Relaxed structures: amorphous SiO2/HfO2 with an oxide layer of 75% Al and 25% Bi

Each slab has the added oxide between SiO2 below and HfO2 above. Learned potentials melted, quenched and relaxed it. DFT then relaxed only its middle, for up to 12 steps.

A slab (Al6Bi2Hf24O108Si24), relaxed in r2SCAN:
164
Lattice="10.5 0 0 0 10.5 0 0 0 29" pbc="T T F"
O 4.016 4.548 5.47
O 9.2 5.596 5.541
O 1.372 5.433 5.589
O 3.246 7.139 5.649
O 5.059 8.904 5.55
O 6.581 5.103 5.676
O 7.426 7.683 5.715
O 5.934 2.507 5.833
O 7.062 10.428 5.787
O 8.515 2.015 5.936
O 2.529 9.743 5.928
O 0.161 3.307 6.109
Si 5.436 4.038 6.141
Si 2.9 5.617 6.057
Si 7.759 6.128 6.124
O 0.315 0.647 6.239
Si 3.629 8.592 6.221
Si 6.535 8.962 6.216
Si 0.003 4.905 6.263
Si 7.073 1.446 6.367
Si 9.963 1.967 6.639
Si 1.467 10.311 7.012
O 2.956 5.472 7.682
O 7.894 6.068 7.735
O 0.84 8.974 7.731
O 5.168 4.098 7.756
O 10.377 5.223 7.861
O 3.792 8.636 7.857
O 6.391 8.9 7.855
O 7.075 1.338 7.985
O 2.117 0.875 8.086
O 5.305 6.587 8.216
O 9.82 1.981 8.259
Si 4.356 5.309 8.48
O 4.625 1.343 8.565
Si 5.158 8.145 8.598
Si 9.157 5.873 8.714
Si 10.43 8.796 9.105
Si 6.066 1.886 9.153
O 9.672 7.351 9.195
O 9.384 10.057 9.227
Si 3.207 0.943 9.302
O 6.708 3.402 9.463
Si 9.678 1.123 9.594
O 4.006 4.825 9.941
O 8.862 4.864 9.965
O 3.216 9.995 10.059
O 5.301 8.258 10.195
Si 8.028 3.55 10.373
O 0.895 8.799 10.408
O 0.481 1.098 10.482
O 2.799 2.013 10.481
O 8.698 2.084 10.453
O 6.078 1.416 10.733
Si 2.23 9.373 11.211
O 5.894 5.932 11.343
Si 4.588 4.952 11.446
Si 1.608 1.553 11.531
Si 5.954 7.589 11.568
O 7.469 8.081 11.794
Si 6.141 2.403 12.048
O 4.95 3.464 12.006
O 7.493 3.607 11.974
O 2.585 8.049 12.031
Bi 0.711 6.546 12.067
O 2.003 0.134 12.216
O 3.414 5.55 12.312
O 1.062 2.631 12.575
O 9.083 5.694 12.882
O 5.067 7.872 12.883
O 10.296 8.03 13.199
O 6.396 1.566 13.327
Al 3.559 7.019 13.284
Si 8.248 4.434 13.421
Bi 8.238 7.826 13.81
O 9.274 3.266 13.858
O 1.792 6.597 13.909
Si 0.351 2.804 14.074
O 7.052 4.89 14.385
O 8.356 10.13 14.577
Al 7.008 0.719 14.713
O 1.183 3.992 14.776
O 4.076 6.246 14.848
O 0.319 1.465 14.925
Al 0.821 7.787 14.872
O 1.341 9.483 14.926
O 5.545 0.014 15.41
O 4.392 3.734 15.633
Hf 2.49 5.187 15.681
O 9.818 8.078 15.769
Hf 10.025 10.256 15.824
O 7.069 2.003 15.921
Hf 5.623 5.448 15.885
Hf 4.827 1.895 16.307
O 1.383 6.746 16.331
O 6.411 7.518 16.264
Al 5.278 8.977 16.318
Al 2.431 9.965 16.264
O 3.612 8.742 16.358
O 3.085 1.085 16.5
O 9.572 1.418 17.199
O 6.682 4.398 17.268
O 0.999 9.821 17.349
O 2.063 4.064 17.382
Hf 7.821 2.695 17.647
O 4.335 5.608 17.608
O 9.015 9.433 17.6
O 9.423 3.946 17.735
Hf 0.544 2.768 17.844
Hf 0.416 7.85 17.936
O 5.956 9.487 17.89
Hf 7.563 7.981 18.057
O 5.62 1.888 18.158
O 9.252 6.67 18.51
O 1.839 6.901 18.904
Hf 5.822 5.002 19.057
Hf 2.495 5.125 19.084
O 6.46 6.801 19.108
Hf 9.749 0.11 19.154
O 7.953 1.333 19.204
Hf 6.296 0.318 19.296
O 0.604 1.562 19.324
Al 9.337 5.011 19.305
O 0.58 4.256 19.534
O 7.703 4.098 19.593
O 4.13 4.062 19.709
O 0.311 8.991 19.672
O 7.655 9.272 19.705
O 2.371 5.158 21.279
O 5.873 5.159 21.279
O 9.371 5.158 21.278
O 2.37 10.41 21.291
O 5.873 10.409 21.289
O 9.369 10.409 21.294
O 2.371 2.629 21.478
O 5.868 2.63 21.479
O 9.369 2.631 21.48
O 2.371 7.884 21.483
O 5.87 7.883 21.482
O 9.371 7.883 21.484
Hf 0.621 3.744 21.76
Hf 4.12 3.743 21.762
Hf 7.619 3.745 21.761
Hf 0.621 8.997 21.776
Hf 4.121 8.996 21.773
Hf 7.62 8.997 21.774
Hf 2.37 1.16 22.873
Hf 5.87 1.158 22.872
Hf 9.369 1.162 22.874
Hf 2.37 6.405 22.865
Hf 5.87 6.406 22.865
Hf 9.37 6.404 22.865
O 0.62 5.109 23.235
O 4.121 5.109 23.236
O 7.623 5.111 23.235
O 4.124 10.362 23.247
O 7.618 10.363 23.25
O 0.62 2.306 23.29
O 4.118 2.304 23.293
O 7.618 2.306 23.291
O 0.62 7.55 23.294
O 4.119 7.55 23.295
O 7.618 7.55 23.294
O 0.621 10.364 23.25

A slab (Al6Bi2Hf24O108Si24), relaxed in r2SCAN:
164
Lattice="10.5 0 0 0 10.5 0 0 0 29" pbc="T T F"
O 6.726 3.791 5.301
O 4.233 2.712 5.371
O 1.91 1.123 5.761
O 9.252 4.657 5.798
Si 5.255 3.833 5.987
O 4.84 5.424 5.965
O 0.233 6.815 6.114
O 0.331 9.541 6.136
Si 3.357 1.663 6.287
Si 7.985 3.82 6.329
O 4.16 0.255 6.515
O 8.288 2.269 6.648
O 8.543 8.26 6.59
Si 10.164 8.204 6.75
Si 10.364 5.351 6.753
Si 1.011 0.326 6.862
O 1.026 4.237 6.896
O 6.202 9.382 6.989
O 4.175 7.852 7.121
Si 4.406 6.244 7.331
Si 4.647 9.438 7.368
O 10.489 1.35 7.568
O 2.946 2.609 7.569
O 5.408 3.419 7.583
Si 7.622 9.087 7.643
O 7.623 4.59 7.72
O 3.037 5.492 7.722
Si 8.918 1.454 7.886
Si 2.288 4.052 7.897
O 8.337 10.475 7.98
O 1.908 10.267 8.086
O 9.9 5.67 8.285
O 10.433 8.205 8.364
O 5.475 5.844 8.54
Si 6.268 4.406 8.573
O 4.267 9.809 8.91
O 7.386 8.302 9.028
O 8.599 2.178 9.284
Si 10.288 6.881 9.291
O 1.754 4.001 9.408
Si 2.78 9.965 9.462
O 6.645 3.799 9.97
O 2.502 8.542 10.203
O 0.957 6.57 10.309
O 9.089 7.021 10.372
Si 8.067 3.154 10.462
O 2.854 0.652 10.557
Si 7.673 7.81 10.567
O 3.249 5.786 10.7
O 9.145 4.214 10.925
Si 2.388 4.374 10.851
Si 2.344 7.124 10.984
O 3.384 3.165 11.173
O 6.659 6.703 11.213
O 7.957 9.034 11.583
Si 3.457 1.661 11.698
O 7.507 2.286 11.735
O 1.282 4.381 12.016
O 5.027 1.608 12.147
O 5.685 4.293 12.317
Bi 10.067 5.504 12.284
Si 6.058 5.898 12.541
Si 6.143 2.742 12.571
O 2.148 7.225 12.557
Bi 8.839 10.48 12.826
O 2.521 1.372 13.004
O 4.853 6.759 13.133
O 0.492 10.021 13.229
O 3.232 9.408 13.418
O 7.289 5.722 13.605
Al 3.473 7.684 13.647
Si 2.013 10.424 13.592
O 9.554 4.12 13.937
O 6.612 2.52 14.097
O 7.851 9.84 14.539
O 1.133 5.334 15.011
Si 0.272 3.989 15.052
O 1.199 2.727 15.186
O 2.034 0.262 15.267
Hf 8.008 4.974 15.254
O 3.209 7.42 15.41
O 8.731 6.749 15.642
Al 5.883 2.351 15.662
O 4.182 2.81 15.715
O 5.752 8.483 15.729
Al 2.623 1.979 15.764
Si 6.893 9.639 15.825
Al 1.858 6.407 16.147
O 6.12 0.597 16.197
O 0.812 7.92 16.241
O 6.543 3.958 16.33
O 9.646 3.955 16.278
Al 1.584 9.492 16.421
Hf 4.478 7.709 17.103
O 7.941 9.18 17.071
O 3.289 5.769 17.241
Hf 9.433 7.613 17.224
O 3.07 9.436 17.406
O 2.812 1.653 17.503
Hf 4.841 4.328 17.701
O 0.808 5.875 17.739
O 0.429 9.858 17.747
O 5.78 6.157 17.781
O 8.651 5.773 17.921
O 5.543 2.338 18.018
Hf 4.556 0.524 18.144
O 0.296 2.324 18.13
Hf 10.023 4.259 18.247
O 5.486 9.247 18.157
Al 10.135 0.738 18.528
O 8.427 0.751 18.911
O 3.291 3.992 19.072
O 3.331 7.602 19.087
O 8.577 7.85 19.145
Hf 2.202 5.922 19.249
Hf 7.211 9.313 19.215
Hf 2.065 2.318 19.29
Hf 7.216 6.022 19.316
Hf 7.112 2.344 19.374
O 8.522 3.715 19.374
Hf 2.044 9.243 19.358
O 6.008 4.26 19.631
O 3.281 0.526 19.665
O 6.017 0.595 19.811
O 0.872 4.194 19.817
O 0.91 7.623 19.815
O 0.752 0.569 19.884
O 6.181 7.626 19.919
O 1.998 2.375 21.458
O 7.248 2.378 21.457
O 1.995 5.865 21.459
O 7.247 5.868 21.459
O 1.994 9.366 21.455
O 7.244 9.371 21.453
O 9.967 9.369 21.645
O 4.72 2.368 21.657
O 9.969 2.369 21.651
O 4.718 5.866 21.658
O 9.968 5.868 21.655
O 4.715 9.364 21.651
Hf 0.581 0.619 21.937
Hf 5.829 0.616 21.939
Hf 0.584 4.119 21.941
Hf 5.835 4.118 21.945
Hf 0.581 7.618 21.938
Hf 5.83 7.616 21.941
Hf 3.245 2.365 23.045
Hf 8.496 2.367 23.041
Hf 3.244 5.863 23.046
Hf 8.496 5.868 23.044
Hf 3.243 9.362 23.042
Hf 8.495 9.368 23.037
O 1.947 0.619 23.411
O 7.199 0.621 23.41
O 1.951 4.118 23.419
O 7.202 4.121 23.42
O 1.947 7.615 23.414
O 7.199 7.622 23.412
O 4.388 0.61 23.464
O 9.64 0.616 23.462
O 4.394 4.114 23.471
O 9.643 4.116 23.465
O 4.389 7.615 23.469
O 9.64 7.621 23.463

A slab (Al6Bi2Hf24O108Si24), relaxed in r2SCAN:
164
Lattice="10.5 0 0 0 10.5 0 0 0 29" pbc="T T F"
O 2.177 1.953 5.028
O 4.917 3.121 5.29
O 10.025 1.533 5.446
O 7.594 2.522 5.542
O 1.139 9.95 5.548
O 7.888 10.375 5.675
Si 1.027 1.058 5.806
Si 3.613 2.255 5.801
O 4.228 0.771 5.975
Si 8.544 1.323 6.091
Si 6.32 3.353 6.127
O 6.665 4.953 6.135
O 7.317 7.693 6.072
O 0.892 7.412 6.287
O 9.104 5.886 6.408
O 3.289 8.769 6.426
O 0.946 4.78 6.629
Si 1.653 8.799 6.595
Si 7.544 6.204 6.715
Si 7.343 9.203 6.675
Si 0.102 6.146 6.936
Si 4.272 9.977 6.945
O 3.107 3.1 7.101
O 5.803 9.532 7.067
O 1.308 1.248 7.412
O 6.145 2.661 7.606
Si 2.081 4.221 7.636
O 8.712 1.345 7.735
O 3.034 5.487 7.992
O 8.376 9.32 7.955
O 1.35 9.315 8.137
O 3.615 0.023 8.33
O 7.179 6.339 8.294
Si 2.012 0.276 8.523
O 10.498 6.438 8.516
Si 8.544 0.18 8.859
O 1.467 3.536 8.965
Si 5.991 3.085 9.185
O 5.657 4.674 9.448
Si 3.071 6.19 9.499
O 7.127 0.259 9.611
O 4.207 7.324 9.59
O 5.024 1.897 9.81
Si 6.73 5.933 9.757
O 9.759 0.013 9.891
O 7.364 2.876 10.04
O 1.814 7.079 10.018
O 2.013 0.733 10.073
Si 0.311 6.495 10.11
Si 5.828 0.625 10.482
Si 1.622 4.024 10.499
O 6.448 7.388 10.489
O 3.007 4.916 10.559
O 0.342 4.979 10.706
O 7.948 5.356 10.655
O 5.038 9.731 10.744
Si 5.021 8.088 10.788
O 10.021 7.307 11.279
Si 9.65 0.334 11.479
Si 1.895 1.213 11.615
O 9.106 1.836 11.616
Si 7.609 2.397 11.578
O 1.605 2.82 11.556
O 6.434 1.27 11.878
O 0.609 0.362 12.174
Si 7.52 5.134 12.219
O 5.958 5.419 12.27
O 4.47 7.74 12.274
O 8.617 9.894 12.26
O 7.662 3.582 12.653
O 2.984 1.054 12.815
Si 9.906 6.805 12.853
O 8.477 6.065 13.116
Al 4.875 6.334 13.199
O 0.592 5.782 13.262
O 9.932 8.038 13.894
O 3.783 5.143 14.007
Hf 8.725 9.532 14.169
Bi 5.102 10.078 14.229
Hf 1.86 5.555 14.698
O 6.676 0.812 14.788
O 5.784 6.5 14.776
Bi 2.134 1.455 14.871
O 7.078 8.767 14.888
O 2.483 7.366 14.972
O 9.758 0.289 15.209
Al 4.957 5.053 15.365
O 4.12 1.083 15.499
O 1.957 3.506 15.539
O 5.957 3.716 15.582
Al 6.188 7.758 15.962
O 4.678 8.671 16.129
Hf 6.041 1.927 16.304
Al 3.353 7.55 16.43
O 0.942 5.646 16.489
O 4.141 5.882 16.736
Al 9.501 0.948 16.757
O 0.509 1.797 17.149
O 7.98 1.778 17.112
Hf 1.101 3.781 17.509
O 6.803 7.43 17.578
O 4.361 2.852 17.685
O 2.303 7.783 17.846
O 5.855 0.447 17.871
O 9.729 7.308 17.97
Al 0.963 6.492 18.099
O 9.834 4.615 18.164
Hf 8.162 5.75 18.193
O 9.547 10.332 18.191
O 6.409 4.874 18.285
Hf 4.392 4.774 18.482
O 2.288 5.083 18.526
O 2.571 0.017 18.644
Hf 4.264 1.196 18.883
Hf 7.679 1.005 19.048
Hf 0.754 0.95 19.099
O 2.138 2.564 19.086
O 9.506 2.11 19.404
O 6.107 2.255 19.465
Hf 6.051 8.136 19.493
Hf 9.53 8.496 19.555
O 4.566 6.608 19.728
Hf 2.53 8.66 19.66
O 4.498 9.326 19.705
O 7.635 9.484 19.715
O 7.911 6.825 19.854
O 0.865 6.97 19.853
O 0.707 9.554 20.025
O 4.33 4.159 20.578
O 7.859 4.235 20.705
O 0.784 4.205 20.812
O 4.099 1.602 20.913
O 0.888 1.668 21.031
O 7.806 1.68 21.055
Hf 2.498 3.198 21.146
Hf 6.164 3.215 21.209
Hf 9.574 3.18 21.174
O 9.581 7.647 21.581
O 2.566 7.651 21.582
O 6.068 7.65 21.576
Hf 0.838 6.113 21.78
Hf 4.338 6.117 21.779
Hf 7.843 6.114 21.778
O 6.077 10.223 22.247
O 2.587 5.128 22.277
O 6.088 5.13 22.276
O 9.587 5.124 22.286
O 2.571 10.221 22.258
O 9.571 10.217 22.261
Hf 0.817 0.82 22.806
Hf 4.318 0.822 22.795
Hf 7.819 0.822 22.807
O 2.577 2.158 22.961
O 6.075 2.158 22.963
O 9.578 2.154 22.979
Hf 9.577 8.55 23.389
Hf 2.574 8.553 23.387
Hf 6.075 8.558 23.382
O 0.828 7.299 23.525
O 4.327 7.303 23.519
O 7.828 7.305 23.516
O 0.823 9.74 24.107
O 4.33 9.744 24.099
O 7.817 9.743 24.107

A slab (Al6Bi2Hf24O108Si24), relaxed in r2SCAN:
164
Lattice="10.5 0 0 0 10.5 0 0 0 29" pbc="T T F"
O 7.251 0.693 5.416
O 0.292 7.362 5.447
O 4.544 0.043 5.5
O 9.718 9.804 5.532
O 3.735 7.748 5.641
O 1.915 9.595 5.572
O 5.562 2.706 5.89
O 0.119 4.393 5.864
Si 0.486 8.895 6.016
Si 3.477 9.357 6.022
Si 8.717 0.44 6.148
Si 5.759 1.071 6.053
O 9.642 1.796 6.146
O 4.323 5.068 6.146
Si 0.344 5.976 6.343
Si 3.5 6.407 6.603
Si 5.507 4.121 6.762
O 1.92 6.02 6.821
Si 10.071 3.192 6.859
O 6.832 5.11 6.893
O 9.479 6.137 7.273
O 5.866 0.78 7.649
O 8.721 3.647 7.623
O 8.28 10.356 7.619
O 0.529 8.757 7.651
O 3.595 9.379 7.65
Si 8.234 5.179 7.76
O 4.152 6.838 8.03
O 6.113 8.684 8.036
O 0.654 3.058 8.075
O 5.189 3.599 8.27
Si 6.819 10.139 8.303
Si 4.563 8.34 8.454
O 0.574 0.648 8.646
Si 0.458 9.596 9.023
Si 0.286 2.1 9.34
O 8.106 5.211 9.378
O 7.134 0.03 9.811
O 9.374 2.727 9.799
Si 4.661 3.429 9.809
O 9.54 9.262 9.809
O 1.613 9.075 10.021
O 3.06 3.624 10.067
O 4.715 8.614 10.079
O 4.987 1.905 10.327
Si 8.808 4.12 10.431
Si 8.3 9.818 10.702
O 5.358 4.501 10.842
O 0.841 1.847 10.887
O 3.048 0.306 11.252
O 9.882 4.951 11.309
O 7.651 3.467 11.365
O 7.303 8.705 11.383
Si 5.668 8.863 11.432
Si 2.056 9.579 11.488
O 8.941 0.509 11.602
Si 4.41 1.102 11.614
Si 6.56 4.536 11.929
Si 10.401 1.064 12.021
O 3.144 5.807 12.004
O 5.393 10.369 12.048
Bi 2.409 3.839 12.058
O 7.384 5.901 12.144
O 0.751 10.175 12.308
O 5.097 7.721 12.446
O 2.567 8.364 12.406
Al 9.126 6.084 12.489
Si 3.606 7.151 12.719
O 9.732 7.691 12.678
O 4.035 2.207 12.774
O 10.313 2.088 13.255
O 6.194 4.032 13.451
O 9.195 5.203 14.083
Hf 10.391 8.817 14.136
O 3.637 6.779 14.344
O 9.288 0.058 14.424
Al 7.714 4.244 14.392
Si 9.447 1.643 14.622
O 8.128 2.574 14.772
O 0.941 7.008 14.787
O 1.524 9.801 14.86
O 2.022 4.627 15.02
Bi 5.102 2.206 15.052
Si 2.261 6.228 15.209
O 3.036 2.076 15.648
O 7.208 5.438 15.582
O 9.245 8.172 15.68
Hf 5.341 6.223 15.843
O 10.46 1.958 15.885
O 4.731 4.098 15.926
Hf 9.342 6.077 16.015
Hf 1.66 0.625 16.213
O 6.163 7.92 16.214
O 3.043 6.221 16.658
Hf 2.852 3.846 16.755
O 9.501 4.383 17.139
O 0.349 7.147 17.335
Al 9.879 8.613 17.28
O 5.579 1.537 17.446
O 3.074 10.482 17.482
Al 10.08 2.747 17.566
O 0.357 10.072 17.577
O 8.331 6.539 17.718
O 5.404 6.141 17.803
O 8.623 1.71 17.897
O 1.411 2.251 17.873
O 1.591 4.733 18.138
Hf 6.635 7.838 18.148
O 8.48 9.018 18.334
Al 4.609 0.318 18.383
Al 6.938 2.175 18.372
O 5.533 9.356 18.612
O 3.752 3.595 18.704
Hf 1.661 6.675 18.786
O 6.955 3.843 18.883
Hf 8.721 5.129 19.138
O 2.147 8.504 19.186
Hf 1.817 10.345 19.213
Hf 8.776 0.201 19.301
Hf 5.134 4.925 19.346
O 10.172 3.464 19.386
Hf 1.64 3.409 19.596
O 3.473 0.926 19.756
O 7.042 1.067 19.767
O 3.466 6.069 19.801
O 10.432 6.221 19.797
O 6.954 6.29 19.809
O 0.086 0.821 19.854
O 1.726 4.909 21.429
O 5.225 4.907 21.427
O 8.723 4.909 21.43
O 1.727 10.159 21.426
O 5.224 10.156 21.428
O 8.723 10.159 21.425
O 1.726 2.186 21.622
O 5.224 2.183 21.622
O 8.724 2.185 21.621
O 1.724 7.434 21.62
O 5.224 7.431 21.622
O 8.724 7.434 21.621
Hf 3.474 1.069 21.913
Hf 6.974 1.068 21.912
Hf 10.474 1.071 21.909
Hf 3.473 6.318 21.91
Hf 6.973 6.318 21.913
Hf 10.473 6.319 21.913
Hf 1.726 3.654 23.013
Hf 5.225 3.653 23.011
Hf 8.725 3.654 23.012
Hf 1.726 8.904 23.009
Hf 5.225 8.902 23.011
Hf 8.725 8.904 23.009
O 3.475 2.504 23.439
O 6.975 2.504 23.438
O 10.474 2.506 23.437
O 3.475 4.945 23.384
O 6.972 4.945 23.385
O 10.474 4.947 23.386
O 3.473 7.754 23.435
O 6.975 7.754 23.438
O 10.474 7.757 23.437
O 3.474 10.195 23.385
O 6.975 10.195 23.384
O 10.474 10.197 23.378

A slab (Al6Bi2Hf24O108Si24), relaxed in r2SCAN:
164
Lattice="10.5 0 0 0 10.5 0 0 0 29" pbc="T T F"
O 6.674 5.241 5.311
O 9.338 4.465 5.452
O 8.583 6.984 5.541
O 5.724 2.921 5.556
O 5.652 0.36 5.685
O 0.932 2.723 5.828
O 3.814 4.537 5.766
O 0.122 8.522 5.783
O 7.84 9.416 5.779
Si 8.158 5.497 5.941
O 5.369 8.294 5.931
O 1.144 0.239 6.026
Si 5.435 4.437 6.01
O 3.397 1.702 6.119
O 3.029 6.829 6.147
Si 9.041 8.372 6.197
Si 5.002 1.686 6.301
Si 6.322 9.556 6.345
Si 0.051 3.935 6.406
Si 1.845 1.586 6.528
O 1.177 5.092 6.628
Si 1.333 9.261 6.63
Si 2.759 5.348 6.729
O 2.973 9.179 6.673
Si 4.019 7.942 6.763
O 5.596 4.886 7.572
O 8.157 5.403 7.568
O 5.412 1.902 7.847
O 9.838 3.473 7.8
O 8.956 8.503 7.819
O 6.14 9.698 7.963
O 1.737 1.59 8.148
O 4.577 7.365 8.2
O 0.969 8.95 8.186
O 3.217 5.222 8.312
Si 8.679 4.283 8.619
Si 4.744 5.787 8.625
Si 9.995 9.21 8.831
O 9.903 0.354 8.881
O 7.448 3.324 9.077
Si 6.105 2.393 9.251
Si 0.75 1.185 9.354
Si 6.289 9.95 9.551
O 6.659 0.998 9.877
O 0.232 2.467 10.146
O 9.309 4.684 10.078
O 5.431 5.865 10.065
O 5.04 3.12 10.226
O 4.833 9.648 10.245
O 10.085 8.495 10.257
O 7.386 9.005 10.258
O 1.672 0.319 10.386
Si 9.941 3.524 11.046
O 2.906 5.109 11.191
Al 4.182 3.88 11.532
Si 5.402 6.414 11.573
Si 10.423 8.203 11.799
Si 4.664 9.273 11.811
O 0.801 6.835 11.861
O 4.357 7.62 11.885
Al 7.436 8.534 11.934
Si 1.863 0.05 11.963
O 0.55 4.211 11.992
O 8.93 2.748 12.063
Si 1.6 5.447 12.057
O 6.886 6.823 12.139
O 0.848 9.379 12.433
O 3.368 10.099 12.362
O 5.231 5.083 12.505
O 9.031 8.316 12.605
O 6.062 9.445 12.603
O 1.242 1.365 12.752
O 3.543 2.903 12.807
Bi 9.624 1.337 13.45
O 1.962 5.224 13.654
Hf 2.081 2.915 14.027
Hf 6.987 5.629 14.026
O 0.045 2.925 14.563
Bi 3.665 5.871 14.74
O 8.673 4.989 14.768
O 5.89 4.345 15.017
O 6.573 7.16 15.077
O 2.197 1.264 15.201
O 8.583 1.773 15.694
O 2.741 4.05 15.719
O 2.859 7.505 15.676
Hf 9.326 3.659 16.016
O 7.331 9.861 16.071
Al 6.835 8.23 16.439
O 6.131 1.718 16.46
Al 6.051 3.434 16.465
Si 7.489 0.868 16.56
Si 2.039 0.816 16.701
Al 3.488 8.391 16.982
O 7.614 3.912 17.194
O 2.891 10.033 17.233
O 0.534 0.778 17.359
Al 3.075 3.682 17.368
O 5.256 8.186 17.381
O 2.87 1.944 17.612
O 4.795 3.99 17.607
O 8.007 7.567 17.579
O 10.06 4.021 17.943
O 8.107 0.838 18.157
O 3.072 7.64 18.533
O 2.322 4.521 18.698
O 5.172 0.594 18.78
O 0.159 7.733 18.821
Hf 8.125 4.182 19.118
Hf 10.329 0.774 19.249
Hf 3.265 0.823 19.347
O 6.65 5.563 19.317
Hf 8.713 7.754 19.303
Hf 5.111 7.816 19.424
Hf 0.723 3.927 19.598
Hf 5.098 4.26 19.607
O 1.511 10.086 19.641
Hf 6.779 0.611 19.702
O 1.371 2.099 19.69
O 6.711 2.853 19.699
O 6.8 8.973 19.692
Hf 1.699 8.167 19.82
O 9.391 2.595 20.044
O 9.249 5.799 20.047
O 3.999 2.55 20.138
O 4.229 6.048 20.149
O 9.282 9.677 20.074
O 3.929 9.353 20.153
O 0.202 0.749 21.714
O 5.451 0.741 21.709
O 5.445 4.244 21.704
O 0.196 4.258 21.71
O 5.452 7.739 21.712
O 0.204 7.763 21.721
O 2.921 0.747 21.906
O 8.171 0.748 21.91
O 2.915 4.247 21.897
O 8.168 4.253 21.904
O 2.922 7.75 21.909
O 8.174 7.752 21.916
Hf 4.032 2.498 22.186
Hf 9.281 2.502 22.191
Hf 4.035 5.996 22.187
Hf 9.286 6.002 22.2
Hf 4.037 9.498 22.192
Hf 9.29 9.502 22.204
Hf 6.697 0.745 23.297
Hf 1.448 0.751 23.299
Hf 6.693 4.246 23.292
Hf 1.448 4.251 23.294
Hf 6.699 7.745 23.3
Hf 1.453 7.752 23.304
O 0.147 2.51 23.665
O 2.591 2.501 23.716
O 5.396 2.497 23.663
O 7.838 2.498 23.715
O 0.155 6.006 23.674
O 2.597 5.997 23.715
O 5.4 5.99 23.666
O 7.843 5.995 23.725
O 0.153 9.51 23.685
O 2.597 9.502 23.721
O 5.402 9.494 23.67
O 7.843 9.499 23.727

A slab (Al6Bi2Hf24O108Si24), relaxed in r2SCAN:
164
Lattice="10.5 0 0 0 10.5 0 0 0 29" pbc="T T F"
O 9.456 5.36 5.368
O 6.75 5.894 5.389
O 4.896 7.964 5.364
O 4.37 0.25 5.664
O 0.571 7.324 5.664
O 1.628 4.806 5.75
O 4.18 5.397 5.822
O 2.514 9.02 5.765
Si 5.356 6.507 5.983
O 6.089 2.103 6.131
O 3.513 2.834 6.109
Si 0.357 5.767 6.103
Si 4.083 9.208 6.088
O 0.042 10.028 6.118
Si 8.049 5.33 6.195
Si 1.043 8.726 6.325
Si 3.06 4.377 6.423
Si 4.574 1.642 6.482
O 7.927 3.803 6.703
O 8.487 1.21 6.9
Si 7.349 2.369 7.111
Si 9.803 0.37 7.322
O 8.207 6.273 7.515
O 5.62 6.753 7.565
O 0.142 5.611 7.724
O 4.476 9.098 7.669
O 1.114 8.47 7.917
O 0.369 1.413 8.027
O 2.906 4.525 8.046
O 4.504 1.344 8.087
Si 4.758 7.742 8.503
O 9.441 9.755 8.451
O 6.78 2.412 8.648
Si 9.351 6.058 8.629
O 3.315 7.041 8.669
Si 0.017 8.71 9.075
Si 2.857 5.62 9.241
Si 5.365 2.009 9.25
O 4.786 3.479 9.437
O 9.669 7.393 9.447
Si 0.432 1.933 9.607
O 8.513 5.073 9.64
O 10.251 3.379 9.692
O 5.412 8.146 9.93
O 1.415 5.631 9.975
O 1.88 2.168 10.342
O 0.857 9.028 10.409
O 3.856 5.457 10.527
O 5.468 1.189 10.618
O 10.06 1.013 10.654
Si 9.237 4.13 10.718
Si 4.722 4.151 10.87
Si 4.86 8.388 11.448
O 3.266 8.586 11.355
Si 1.015 5.553 11.547
O 8.607 2.966 11.668
O 6.066 4.248 11.7
O 9.947 5.207 11.707
Si 1.694 8.511 11.706
O 7.71 0.498 11.771
Si 2.312 2.779 11.817
O 3.878 3.099 11.783
Si 9.036 1.39 11.87
Si 6.121 0.681 12.021
O 1.697 4.244 12.235
O 1.335 6.985 12.191
O 5.502 9.693 12.203
O 5.25 7.075 12.304
O 1.316 9.46 12.911
O 2.029 1.77 13.009
O 9.779 1.087 13.297
O 5.924 1.76 13.278
Al 5.816 3.676 13.332
Al 0.954 0.522 13.448
Si 5.22 6.517 13.826
O 6.203 5.261 14.096
O 3.712 6.111 14.284
O 4.377 3.306 14.355
O 5.652 7.847 14.68
O 7.874 10.151 14.738
O 4.435 0.041 15.149
Al 4.949 1.747 15.115
O 0.934 0.241 15.217
Bi 7.88 8.148 15.191
Bi 3.033 4.493 15.339
Hf 9.389 0.504 15.676
Al 4.98 9.002 15.882
O 9.873 2.428 16.044
O 6.271 2.451 16.049
O 3.287 8.492 16.194
Hf 2.612 0.032 16.312
O 3.362 1.968 16.314
O 9.61 8.956 16.467
O 6.563 8.723 16.77
O 4.283 4.351 17.316
Al 5.83 3.299 17.46
O 8.875 0.805 17.695
O 1.464 9.328 17.82
O 4.313 9.979 17.761
O 1.51 1.289 17.899
Hf 10.191 2.519 17.941
O 1.466 6.78 17.951
O 4.985 7.124 18.145
O 8.303 7.098 18.102
Hf 10.271 7.998 18.069
O 1.289 3.884 18.151
Hf 3.048 2.721 18.282
Hf 3.167 8.138 18.255
Al 6.632 7.899 18.38
O 4.996 2.11 18.486
O 6.535 4.476 18.643
O 9.173 3.983 18.739
O 6.693 9.421 19.314
Hf 4.87 5.477 19.367
Hf 8.284 5.523 19.443
Hf 1.384 0.025 19.534
Hf 8.332 0.168 19.511
Hf 4.98 0.333 19.46
Hf 1.527 5.417 19.458
O 10.018 9.316 19.526
O 3.267 4.23 19.709
O 3.09 9.392 19.848
O 3.056 1.43 19.939
O 10.175 1.431 19.917
O 10.179 6.445 19.859
O 3.124 6.701 19.901
O 6.786 1.358 20.02
O 6.591 6.692 19.982
O 8.403 0.249 21.604
O 1.402 0.251 21.599
O 4.912 0.251 21.601
O 1.402 5.501 21.599
O 4.909 5.502 21.601
O 8.403 5.498 21.603
O 1.401 2.774 21.792
O 4.904 2.776 21.794
O 8.401 2.774 21.8
O 1.404 8.026 21.791
O 4.906 8.026 21.795
O 8.404 8.025 21.797
Hf 3.154 1.662 22.083
Hf 6.653 1.659 22.088
Hf 10.151 1.659 22.086
Hf 3.154 6.912 22.083
Hf 6.655 6.909 22.087
Hf 10.153 6.91 22.085
Hf 1.403 4.246 23.181
Hf 4.904 4.245 23.183
Hf 8.402 4.245 23.186
Hf 1.405 9.495 23.182
Hf 4.907 9.495 23.184
Hf 8.405 9.494 23.186
O 3.155 0.288 23.552
O 6.654 0.285 23.562
O 10.154 0.287 23.558
O 3.151 3.098 23.607
O 6.65 3.095 23.614
O 10.154 3.097 23.611
O 3.152 5.538 23.553
O 6.653 5.536 23.56
O 10.152 5.537 23.557
O 3.154 8.348 23.608
O 6.655 8.344 23.613
O 10.157 8.347 23.609
